Relaxed structures from a DFT study of HI adsorbed on Al-terminated Al3Ta(110)

They can include metastable forms and reference structures, such as a clean host or a free molecule. Learned potentials proposed many of the starting structures, and made any amorphous part.

A slab (Al66HITa18), relaxed in rev-vdW-DF2 with the first 48 atoms held:
86
Lattice="10.8783 0 0 -2.7196 12.8247 0 0 0 25" pbc="T T F"
Al 1.36 2.138 6
Al 4.079 2.138 6
Al 6.799 2.138 6
Al 9.518 2.138 6
Al -1.36 6.412 6
Al 1.36 6.412 6
Al 4.079 6.412 6
Al 6.799 6.412 6
Al -1.36 10.687 6
Al 1.36 10.687 6
Al 4.079 10.687 6
Al 6.799 10.687 6
Al 0 0 7.36
Ta 2.72 0 7.36
Al 5.439 0 7.36
Ta 8.159 0 7.36
Ta 0 4.275 7.36
Al 2.72 4.275 7.36
Ta 5.439 4.275 7.36
Al 8.159 4.275 7.36
Al 0 8.55 7.36
Ta 2.72 8.55 7.36
Al 5.439 8.55 7.36
Ta 8.159 8.55 7.36
Al 1.36 2.138 8.72
Al 4.079 2.138 8.72
Al 6.799 2.138 8.72
Al 9.518 2.138 8.72
Al -1.36 6.412 8.72
Al 1.36 6.412 8.72
Al 4.079 6.412 8.72
Al 6.799 6.412 8.72
Al -1.36 10.687 8.72
Al 1.36 10.687 8.72
Al 4.079 10.687 8.72
Al 6.799 10.687 8.72
Ta 0 0 10.079
Al 2.72 0 10.079
Ta 5.439 0 10.079
Al 8.159 0 10.079
Al 0 4.275 10.079
Ta 2.72 4.275 10.079
Al 5.439 4.275 10.079
Ta 8.159 4.275 10.079
Ta 0 8.55 10.079
Al 2.72 8.55 10.079
Ta 5.439 8.55 10.079
Al 8.159 8.55 10.079
Al 1.36 2.138 11.412
Al 4.079 2.137 11.414
Al 6.799 2.137 11.409
Al 9.519 2.138 11.409
Al -1.36 6.412 11.412
Al 1.359 6.412 11.413
Al 4.079 6.412 11.412
Al 6.799 6.413 11.413
Al -1.36 10.687 11.413
Al 1.36 10.687 11.412
Al 4.079 10.687 11.411
Al 6.8 10.687 11.408
Ta 2.719 0 12.789
Ta 8.159 0 12.788
Ta 0 4.274 12.791
Ta 5.439 4.275 12.79
Ta 2.719 8.549 12.79
Ta 8.159 8.551 12.791
Al 0 0 13
Al 5.438 0 13.004
Al 2.72 4.274 13.004
Al 8.158 4.276 13.007
Al 5.438 8.55 13.007
Al 0 8.55 13.004
Al 6.797 2.136 14.045
Al 9.521 2.137 14.046
Al 4.077 10.689 14.046
Al 6.801 10.688 14.047
Al 1.36 2.136 14.051
Al 4.079 2.137 14.052
Al -1.361 6.413 14.052
Al 1.359 6.412 14.051
Al 4.079 6.412 14.051
Al 6.798 6.413 14.052
Al -1.359 10.689 14.051
Al 1.36 10.688 14.052
I 9.116 0.02 16.996
H 9.585 0.032 18.582

A slab (Al66HITa18), relaxed in rev-vdW-DF2 with the first 48 atoms held:
86
Lattice="10.8783 0 0 -2.7196 12.8247 0 0 0 25" pbc="T T F"
Al 1.36 2.138 6
Al 4.079 2.138 6
Al 6.799 2.138 6
Al 9.518 2.138 6
Al -1.36 6.412 6
Al 1.36 6.412 6
Al 4.079 6.412 6
Al 6.799 6.412 6
Al -1.36 10.687 6
Al 1.36 10.687 6
Al 4.079 10.687 6
Al 6.799 10.687 6
Al 0 0 7.36
Ta 2.72 0 7.36
Al 5.439 0 7.36
Ta 8.159 0 7.36
Ta 0 4.275 7.36
Al 2.72 4.275 7.36
Ta 5.439 4.275 7.36
Al 8.159 4.275 7.36
Al 0 8.55 7.36
Ta 2.72 8.55 7.36
Al 5.439 8.55 7.36
Ta 8.159 8.55 7.36
Al 1.36 2.138 8.72
Al 4.079 2.138 8.72
Al 6.799 2.138 8.72
Al 9.518 2.138 8.72
Al -1.36 6.412 8.72
Al 1.36 6.412 8.72
Al 4.079 6.412 8.72
Al 6.799 6.412 8.72
Al -1.36 10.687 8.72
Al 1.36 10.687 8.72
Al 4.079 10.687 8.72
Al 6.799 10.687 8.72
Ta 0 0 10.079
Al 2.72 0 10.079
Ta 5.439 0 10.079
Al 8.159 0 10.079
Al 0 4.275 10.079
Ta 2.72 4.275 10.079
Al 5.439 4.275 10.079
Ta 8.159 4.275 10.079
Ta 0 8.55 10.079
Al 2.72 8.55 10.079
Ta 5.439 8.55 10.079
Al 8.159 8.55 10.079
Al 1.359 2.134 11.413
Al 4.081 2.131 11.414
Al 6.798 2.139 11.409
Al 9.517 2.142 11.41
Al -1.351 6.423 11.428
Al 1.351 6.423 11.43
Al 4.077 6.412 11.42
Al 6.801 6.412 11.422
Al -1.362 10.685 11.416
Al 1.362 10.684 11.415
Al 4.079 10.684 11.415
Al 6.8 10.685 11.414
Ta 8.157 0.006 12.791
Ta -0.001 4.264 12.754
Ta 5.44 4.265 12.794
Ta 2.725 8.553 12.776
Ta 8.155 8.552 12.776
Ta 0.002 12.798 12.764
Al 0 8.61 12.902
Al 2.711 4.271 13.018
Al 8.167 4.282 13.01
Al 5.44 8.544 13.01
Al -2.717 12.814 13.009
Al 2.717 12.811 13.009
Al 6.794 2.136 14.045
Al 9.537 2.141 14.045
Al 1.365 2.123 14.051
Al 4.059 2.118 14.05
Al -1.345 6.438 14.114
Al 1.349 6.436 14.113
Al 4.083 6.424 14.064
Al 6.791 6.424 14.066
Al -1.383 10.683 14.143
Al 1.381 10.682 14.145
Al 4.095 10.674 14.051
Al 6.787 10.673 14.051
H 0 6.875 15.22
I 0.004 10.383 16.558

A slab (Al66HITa18), relaxed in rev-vdW-DF2 with the first 48 atoms held:
86
Lattice="10.8783 0 0 -2.7196 12.8247 0 0 0 25" pbc="T T F"
Al 1.36 2.138 6
Al 4.079 2.138 6
Al 6.799 2.138 6
Al 9.518 2.138 6
Al -1.36 6.412 6
Al 1.36 6.412 6
Al 4.079 6.412 6
Al 6.799 6.412 6
Al -1.36 10.687 6
Al 1.36 10.687 6
Al 4.079 10.687 6
Al 6.799 10.687 6
Al 0 0 7.36
Ta 2.72 0 7.36
Al 5.439 0 7.36
Ta 8.159 0 7.36
Ta 0 4.275 7.36
Al 2.72 4.275 7.36
Ta 5.439 4.275 7.36
Al 8.159 4.275 7.36
Al 0 8.55 7.36
Ta 2.72 8.55 7.36
Al 5.439 8.55 7.36
Ta 8.159 8.55 7.36
Al 1.36 2.138 8.72
Al 4.079 2.138 8.72
Al 6.799 2.138 8.72
Al 9.518 2.138 8.72
Al -1.36 6.412 8.72
Al 1.36 6.412 8.72
Al 4.079 6.412 8.72
Al 6.799 6.412 8.72
Al -1.36 10.687 8.72
Al 1.36 10.687 8.72
Al 4.079 10.687 8.72
Al 6.799 10.687 8.72
Ta 0 0 10.079
Al 2.72 0 10.079
Ta 5.439 0 10.079
Al 8.159 0 10.079
Al 0 4.275 10.079
Ta 2.72 4.275 10.079
Al 5.439 4.275 10.079
Ta 8.159 4.275 10.079
Ta 0 8.55 10.079
Al 2.72 8.55 10.079
Ta 5.439 8.55 10.079
Al 8.159 8.55 10.079
Al 1.36 2.138 11.412
Al 4.08 2.137 11.413
Al 6.799 2.138 11.412
Al 9.519 2.137 11.413
Al -1.36 6.413 11.41
Al 1.36 6.412 11.414
Al 4.08 6.412 11.412
Al 6.798 6.412 11.409
Al -1.36 10.687 11.411
Al 1.36 10.687 11.412
Al 4.08 10.688 11.413
Al 6.798 10.687 11.407
Ta 2.72 0.001 12.79
Ta 0 4.275 12.79
Ta 5.439 4.276 12.791
Ta 2.72 8.55 12.789
Ta 8.158 8.55 12.789
Ta 5.439 12.823 12.791
Al 0.001 0 13.007
Al 5.439 0 13.004
Al 2.719 4.276 13.004
Al 8.159 4.274 13.007
Al 0.001 8.55 13.004
Al 5.439 8.55 13
Al -1.358 6.414 14.046
Al 6.797 6.413 14.047
Al -1.357 10.686 14.045
Al 6.796 10.686 14.046
Al 1.36 2.138 14.051
Al 4.08 2.138 14.051
Al 6.8 2.137 14.052
Al 9.519 2.137 14.052
Al 1.36 6.413 14.052
Al 4.079 6.414 14.051
Al 1.36 10.687 14.052
Al 4.078 10.686 14.05
I 7.19 8.592 16.995
H 6.717 8.616 18.579

A slab (Al66HITa18), relaxed in rev-vdW-DF2 with the first 48 atoms held:
86
Lattice="10.8783 0 0 -2.7196 12.8247 0 0 0 25" pbc="T T F"
Al 1.36 2.138 6
Al 4.079 2.138 6
Al 6.799 2.138 6
Al 9.518 2.138 6
Al -1.36 6.412 6
Al 1.36 6.412 6
Al 4.079 6.412 6
Al 6.799 6.412 6
Al -1.36 10.687 6
Al 1.36 10.687 6
Al 4.079 10.687 6
Al 6.799 10.687 6
Al 0 0 7.36
Ta 2.72 0 7.36
Al 5.439 0 7.36
Ta 8.159 0 7.36
Ta 0 4.275 7.36
Al 2.72 4.275 7.36
Ta 5.439 4.275 7.36
Al 8.159 4.275 7.36
Al 0 8.55 7.36
Ta 2.72 8.55 7.36
Al 5.439 8.55 7.36
Ta 8.159 8.55 7.36
Al 1.36 2.138 8.72
Al 4.079 2.138 8.72
Al 6.799 2.138 8.72
Al 9.518 2.138 8.72
Al -1.36 6.412 8.72
Al 1.36 6.412 8.72
Al 4.079 6.412 8.72
Al 6.799 6.412 8.72
Al -1.36 10.687 8.72
Al 1.36 10.687 8.72
Al 4.079 10.687 8.72
Al 6.799 10.687 8.72
Ta 0 0 10.079
Al 2.72 0 10.079
Ta 5.439 0 10.079
Al 8.159 0 10.079
Al 0 4.275 10.079
Ta 2.72 4.275 10.079
Al 5.439 4.275 10.079
Ta 8.159 4.275 10.079
Ta 0 8.55 10.079
Al 2.72 8.55 10.079
Ta 5.439 8.55 10.079
Al 8.159 8.55 10.079
Al 1.362 2.134 11.415
Al 4.079 2.134 11.415
Al 6.8 2.135 11.414
Al 9.517 2.136 11.417
Al 1.362 6.406 11.414
Al 4.079 6.414 11.409
Al 6.798 6.417 11.411
Al 9.518 6.41 11.413
Al -1.368 10.698 11.429
Al 1.357 10.687 11.421
Al 4.082 10.688 11.423
Al 6.808 10.699 11.428
Ta 2.724 0.003 12.777
Ta 8.155 0.003 12.777
Ta 0.002 4.248 12.764
Ta 5.437 4.281 12.792
Ta 2.72 8.54 12.794
Ta 8.158 8.54 12.754
Al 0 0.062 12.901
Al 2.717 4.261 13.009
Al 8.161 4.263 13.009
Al -0.008 8.547 13.018
Al 5.447 8.558 13.01
Al 2.72 12.819 13.009
Al 1.34 6.391 14.05
Al 4.075 6.412 14.044
Al 6.817 6.417 14.044
Al 1.38 2.136 14.148
Al 4.095 2.123 14.051
Al 6.787 2.122 14.051
Al 9.496 2.135 14.146
Al -1.355 6.397 14.05
Al -1.372 10.713 14.112
Al 1.363 10.699 14.065
Al 4.072 10.699 14.067
Al 6.814 10.716 14.114
H 8.159 11.155 15.22
I 0.002 1.827 16.56

A slab (Al66HITa18), relaxed in rev-vdW-DF2 with the first 48 atoms held:
86
Lattice="10.8783 0 0 -2.7196 12.8247 0 0 0 25" pbc="T T F"
Al 1.36 2.138 6
Al 4.079 2.138 6
Al 6.799 2.138 6
Al 9.518 2.138 6
Al -1.36 6.412 6
Al 1.36 6.412 6
Al 4.079 6.412 6
Al 6.799 6.412 6
Al -1.36 10.687 6
Al 1.36 10.687 6
Al 4.079 10.687 6
Al 6.799 10.687 6
Al 0 0 7.36
Ta 2.72 0 7.36
Al 5.439 0 7.36
Ta 8.159 0 7.36
Ta 0 4.275 7.36
Al 2.72 4.275 7.36
Ta 5.439 4.275 7.36
Al 8.159 4.275 7.36
Al 0 8.55 7.36
Ta 2.72 8.55 7.36
Al 5.439 8.55 7.36
Ta 8.159 8.55 7.36
Al 1.36 2.138 8.72
Al 4.079 2.138 8.72
Al 6.799 2.138 8.72
Al 9.518 2.138 8.72
Al -1.36 6.412 8.72
Al 1.36 6.412 8.72
Al 4.079 6.412 8.72
Al 6.799 6.412 8.72
Al -1.36 10.687 8.72
Al 1.36 10.687 8.72
Al 4.079 10.687 8.72
Al 6.799 10.687 8.72
Ta 0 0 10.079
Al 2.72 0 10.079
Ta 5.439 0 10.079
Al 8.159 0 10.079
Al 0 4.275 10.079
Ta 2.72 4.275 10.079
Al 5.439 4.275 10.079
Ta 8.159 4.275 10.079
Ta 0 8.55 10.079
Al 2.72 8.55 10.079
Ta 5.439 8.55 10.079
Al 8.159 8.55 10.079
Al 1.36 2.138 11.41
Al 4.079 2.137 11.414
Al 6.799 2.137 11.412
Al 9.518 2.137 11.409
Al -1.361 6.412 11.408
Al 1.36 6.412 11.411
Al 4.079 6.412 11.412
Al 6.799 6.413 11.413
Al -1.36 10.687 11.413
Al 1.36 10.688 11.412
Al 4.08 10.687 11.413
Al 6.799 10.688 11.412
Ta 2.72 0 12.79
Ta 8.159 0.001 12.791
Ta -0.001 4.275 12.789
Ta 5.439 4.275 12.789
Ta 8.159 8.548 12.791
Ta 2.72 8.55 12.79
Al 0.001 -0.001 13.007
Al 5.439 0.001 13.004
Al 2.72 4.275 13.004
Al 8.158 4.275 12.999
Al 5.439 8.55 13.004
Al 0.001 8.55 13.007
Al 1.362 2.139 14.046
Al 9.516 2.138 14.047
Al 1.362 6.411 14.046
Al 9.516 6.412 14.046
Al 4.079 2.138 14.052
Al 6.798 2.139 14.051
Al 4.079 6.412 14.052
Al 6.798 6.411 14.05
Al -1.36 10.687 14.052
Al 1.36 10.688 14.051
Al 4.08 10.688 14.051
Al 6.8 10.687 14.052
I 9.856 4.302 16.997
H 9.353 4.321 18.572
